Relaxed structures: Cmcm Ta3N5(110) on Pbca HfO2(010)

1 cell of Ta3N5(110) on 2 of HfO2(010), with [1-10] along [001]; the film is strained by −1.9% and −4.8% in the plane and +3.6% along its normal. The learned potential PET-MAD placed the film on the substrate, for up to three pairs of terminations. DFT then relaxed up to 6 Å on each side of the interface, with the rest of the substrate held and the rest of the film rigid, and the same atoms of each slab alone.

The interface (32 Hf, 70 N, 64 O and 42 Ta atoms), relaxed in r2SCAN+rVV10:
208
Lattice="0 5.2138 0 -10.074 0 0 0 0 60.48" pbc="T T F"
O -8.017 3.417 7.601
O -2.98 3.417 7.601
O -5.501 4.408 7.604
O -0.464 4.408 7.604
Hf -6.383 2.945 8.609
Hf -1.346 2.945 8.609
Hf -8.902 4.876 8.608
Hf -3.865 4.876 8.608
O -7.588 1.197 9.416
O -2.551 1.197 9.416
O -5.07 1.41 9.417
O -0.033 1.41 9.417
O -10.036 3.901 10.03
O -7.517 3.921 10.029
O -4.999 3.901 10.03
O -2.48 3.921 10.029
Hf -6.284 0.232 10.865
Hf -1.247 0.232 10.865
Hf -8.803 2.375 10.865
Hf -3.766 2.375 10.865
O -9.44 0.657 11.807
O -4.403 0.657 11.807
O -6.922 1.951 11.809
O -1.885 1.951 11.809
O -9.419 3.249 12.623
O -4.382 3.249 12.623
O -6.901 4.573 12.623
O -1.864 4.573 12.623
Hf -6.267 2.79 13.564
Hf -1.23 2.79 13.564
Hf -8.786 5.031 13.564
Hf -3.749 5.031 13.564
O -5.049 1.242 14.478
O -0.012 1.242 14.478
O -7.568 1.365 14.478
O -2.531 1.365 14.478
O -7.543 3.849 14.947
O -2.506 3.849 14.947
O -10.062 3.972 14.947
O -5.025 3.972 14.947
Hf -6.325 0.183 15.861
Hf -1.288 0.183 15.861
Hf -8.844 2.424 15.861
Hf -3.807 2.424 15.861
O -8.218 0.645 16.795
O -3.181 0.645 16.795
O -5.699 1.962 16.795
O -0.662 1.962 16.795
O -8.218 3.252 17.614
O -3.181 3.252 17.614
O -5.699 4.569 17.614
O -0.662 4.569 17.614
Hf -6.325 2.79 18.548
Hf -1.288 2.79 18.548
Hf -8.844 5.031 18.548
Hf -3.807 5.031 18.548
O -7.543 1.242 19.462
O -2.506 1.242 19.462
O -10.062 1.365 19.462
O -5.025 1.365 19.462
O -5.049 3.849 19.931
O -0.012 3.849 19.931
O -7.568 3.972 19.931
O -2.531 3.972 19.931
Hf -6.267 0.183 20.845
Hf -1.23 0.183 20.845
Hf -8.786 2.424 20.845
Hf -3.749 2.424 20.845
O -1.836 1.982 21.722
O -9.406 0.64 21.766
O -4.379 0.648 21.8
O -6.902 1.943 21.83
O -4.384 3.243 22.623
O -9.383 3.262 22.593
O -6.864 4.547 22.618
O -1.894 4.567 22.564
Hf -1.233 2.819 23.444
Hf -8.722 5.062 23.504
Hf -6.247 2.788 23.622
Hf -3.811 5.01 23.574
O -2.447 1.304 24.323
O -10.051 1.284 24.367
O -7.544 1.33 24.501
O -4.995 1.295 24.504
O -0.018 4.033 24.837
O -2.493 3.781 24.887
O -7.573 3.907 25.021
O -5.048 3.998 25.028
Hf -1.332 0.191 25.745
Hf -8.949 2.469 25.663
Hf -3.668 2.303 25.82
Hf -6.343 0.192 26.148
O -3.03 0.595 26.612
O -0.635 1.841 26.687
O -5.301 1.805 26.915
O -7.844 1.546 27
N -9.617 3.924 27.888
N -6.368 4.216 27.916
N -2.962 3.151 28.217
Ta -1.005 2.339 28.624
Ta -7.954 2.98 28.571
Ta -4.8 2.33 28.778
N -1.61 0.589 29.18
N -9.302 1.62 29.311
N -6.613 1.689 29.389
N -4.21 0.694 29.477
Ta -9.868 5.085 29.726
Ta -6.086 5.14 29.8
Ta -2.915 4.434 29.898
N -7.971 4.143 30.167
N -1.151 3.42 30.32
N -4.724 3.508 30.362
N -9.79 0.006 31.782
N -6.189 5.212 31.834
N -2.927 4.549 32.019
Ta -7.987 4.172 32.201
Ta -4.84 3.588 32.403
Ta -1.046 3.586 32.379
N -9.287 2.764 32.738
N -6.671 2.761 32.73
N -1.637 1.923 33.147
N -4.248 1.92 33.152
Ta -9.877 1.112 33.504
Ta -6.085 1.115 33.509
Ta -2.942 0.517 33.729
N -7.981 0.146 33.85
N -4.723 4.674 34.111
N -1.156 4.681 34.113
N -9.762 1.308 35.53
N -6.199 1.307 35.535
N -2.944 0.622 35.795
Ta -7.986 0.253 35.918
Ta -4.842 4.867 36.135
Ta -1.048 4.873 36.141
N -9.283 4.077 36.515
N -6.669 4.065 36.489
N -4.253 3.222 36.907
N -1.637 3.213 36.882
Ta -9.877 2.417 37.258
Ta -6.085 2.421 37.262
Ta -2.942 1.823 37.482
N -7.981 1.451 37.603
N -4.723 0.765 37.864
N -1.156 0.773 37.866
N -9.762 2.614 39.283
N -6.199 2.613 39.288
N -2.944 1.927 39.549
Ta -7.986 1.559 39.672
Ta -4.842 0.959 39.889
Ta -1.048 0.965 39.894
N -6.669 0.157 40.242
N -9.283 0.169 40.269
N -1.637 4.519 40.635
N -4.253 4.527 40.661
Ta -9.877 3.723 41.011
Ta -6.085 3.726 41.016
Ta -2.942 3.129 41.235
N -7.981 2.757 41.356
N -4.723 2.071 41.617
N -1.156 2.078 41.619
N -9.762 3.919 43.036
N -6.199 3.918 43.042
N -2.944 3.233 43.302
Ta -7.986 2.864 43.425
Ta -4.842 2.264 43.642
Ta -1.048 2.27 43.647
N -9.283 1.474 44.022
N -6.669 1.462 43.996
N -4.253 0.619 44.414
N -1.637 0.611 44.388
Ta -9.877 5.029 44.764
Ta -6.085 5.032 44.769
Ta -2.942 4.434 44.988
N -7.981 4.062 45.11
N -4.723 3.376 45.371
N -1.156 3.384 45.372
N -9.762 0.011 46.79
N -6.199 0.01 46.795
N -2.944 4.538 47.055
Ta -7.986 4.17 47.178
Ta -4.842 3.57 47.395
Ta -1.048 3.576 47.401
N -6.669 2.768 47.749
N -9.283 2.78 47.775
N -4.244 1.907 48.104
N -1.639 1.903 48.089
Ta -9.889 1.109 48.484
Ta -6.068 1.105 48.485
Ta -2.945 0.502 48.717
N -7.984 0.142 48.87
N -4.721 4.681 49.136
N -1.163 4.684 49.138
N -9.773 1.4 50.483
N -6.191 1.393 50.485
N -2.948 0.699 50.761
Ta -7.983 0.21 50.964
Ta -4.838 4.84 51.26
Ta -1.052 4.846 51.258
N -9.301 4.124 51.582
N -6.664 4.112 51.556
N -1.687 3.287 52.025
Ta -9.87 2.261 52.134
Ta -6.1 2.257 52.136
N -4.211 3.296 52.075
Ta -2.949 1.741 52.355
N -7.983 1.623 52.551
N -4.734 0.905 52.85
N -1.161 0.912 52.856

The strained slab of Cmcm Ta3N5(110) alone (70 N and 42 Ta atoms), relaxed in r2SCAN+rVV10:
112
Lattice="0 5.2138 0 -10.074 0 0 0 0 38.4" pbc="T T F"
N -9.687 3.784 6.784
N -6.121 3.809 6.801
N -2.87 3.104 7.122
Ta -7.908 2.965 7.285
Ta -4.757 2.428 7.506
Ta -0.976 2.417 7.511
N -6.624 1.406 7.566
N -9.167 1.442 7.745
N -1.551 0.55 8.011
N -4.188 0.596 8.124
Ta -9.823 5.058 8.424
Ta -6.004 5.073 8.397
Ta -2.874 4.467 8.687
N -7.908 3.98 8.892
N -4.686 3.306 9.156
N -1.068 3.296 9.16
N -9.704 0.004 10.513
N -6.134 0.011 10.515
N -2.875 4.534 10.778
Ta -7.91 4.184 10.925
Ta -4.798 3.575 11.171
Ta -0.958 3.572 11.176
N -9.213 2.77 11.529
N -6.618 2.771 11.526
N -4.187 1.912 11.912
N -1.573 1.913 11.915
Ta -9.814 1.105 12.254
Ta -6.022 1.108 12.258
Ta -2.879 0.51 12.478
N -7.918 0.139 12.599
N -4.66 4.666 12.86
N -1.092 4.673 12.862
N -9.699 1.301 14.279
N -6.136 1.3 14.285
N -2.881 0.615 14.545
Ta -7.923 0.246 14.668
Ta -4.779 4.86 14.885
Ta -0.985 4.865 14.89
N -6.606 4.057 15.239
N -9.22 4.07 15.265
N -1.574 3.206 15.631
N -4.189 3.214 15.657
Ta -9.814 2.41 16.007
Ta -6.022 2.413 16.012
Ta -2.879 1.816 16.231
N -7.918 1.444 16.352
N -4.66 0.758 16.614
N -1.092 0.765 16.615
N -9.699 2.606 18.033
N -6.136 2.606 18.038
N -2.881 1.92 18.298
Ta -7.923 1.551 18.421
Ta -4.779 0.951 18.638
Ta -0.985 0.957 18.643
N -6.606 0.149 18.992
N -9.22 0.162 19.018
N -4.189 4.52 19.41
N -1.574 4.511 19.384
Ta -9.814 3.716 19.76
Ta -6.022 3.719 19.765
Ta -2.879 3.121 19.985
N -7.918 2.749 20.106
N -4.66 2.063 20.367
N -1.092 2.071 20.368
N -9.699 3.912 21.786
N -6.136 3.911 21.791
N -2.881 3.226 22.051
Ta -7.923 2.857 22.174
Ta -4.779 2.257 22.391
Ta -0.985 2.263 22.397
N -6.606 1.455 22.745
N -9.22 1.467 22.771
N -1.574 0.603 23.137
N -4.189 0.612 23.163
Ta -9.814 5.021 23.513
Ta -6.022 5.024 23.518
Ta -2.879 4.427 23.738
N -7.918 4.055 23.859
N -4.66 3.369 24.12
N -1.092 3.376 24.122
N -9.699 0.003 25.539
N -6.136 0.003 25.544
N -2.881 4.531 25.805
Ta -7.923 4.162 25.927
Ta -4.779 3.562 26.144
Ta -0.985 3.568 26.15
N -9.22 2.773 26.524
N -6.606 2.76 26.498
N -1.576 1.896 26.838
N -4.181 1.899 26.853
Ta -9.826 1.102 27.233
Ta -6.005 1.098 27.234
Ta -2.882 0.494 27.467
N -7.921 0.134 27.619
N -4.658 4.673 27.885
N -1.1 4.677 27.887
N -9.709 1.393 29.233
N -6.128 1.386 29.234
N -2.885 0.692 29.51
Ta -7.92 0.202 29.714
Ta -4.775 4.832 30.01
Ta -0.989 4.838 30.007
N -9.238 4.117 30.331
N -6.601 4.104 30.306
N -4.148 3.289 30.824
N -1.624 3.279 30.774
Ta -6.037 2.25 30.885
Ta -9.806 2.253 30.884
Ta -2.885 1.734 31.105
N -7.92 1.616 31.301
N -4.671 0.898 31.6
N -1.098 0.905 31.605
